Relaxed crystal structures

Ga4GeAs2Te (I-42m), relaxed in HSE06+D3:
{"group": "I-42m", "cell": {"a": 5.742, "c": 11.53}, "sites": [["Ga", "8i", 0.2292, 0.2292, 0.1307], ["Ge", "2a", 0, 0, 0], ["As", "4d", 0, 0.5, 0.25], ["Te", "2b", 0, 0, 0.5]]}

Al4GeSb2Te (I-42m), relaxed in HSE06+D3:
{"group": "I-42m", "cell": {"a": 6.002, "c": 11.968}, "sites": [["Al", "8i", 0.2297, 0.2297, 0.1217], ["Ge", "2a", 0, 0, 0], ["Sb", "4d", 0, 0.5, 0.25], ["Te", "2b", 0, 0, 0.5]]}

Ga4SiSb2Te (I-42m), relaxed in HSE06+D3:
{"group": "I-42m", "cell": {"a": 5.94, "c": 11.908}, "sites": [["Ga", "8i", 0.2261, 0.2261, 0.1213], ["Si", "2a", 0, 0, 0], ["Sb", "4d", 0, 0.5, 0.25], ["Te", "2b", 0, 0, 0.5]]}

Al4SnSb2Te (I-42m), relaxed in HSE06+D3:
{"group": "I-42m", "cell": {"a": 6.108, "c": 12.238}, "sites": [["Al", "8i", 0.2424, 0.2424, 0.1262], ["Sn", "2a", 0, 0, 0], ["Sb", "4d", 0, 0.5, 0.25], ["Te", "2b", 0, 0, 0.5]]}
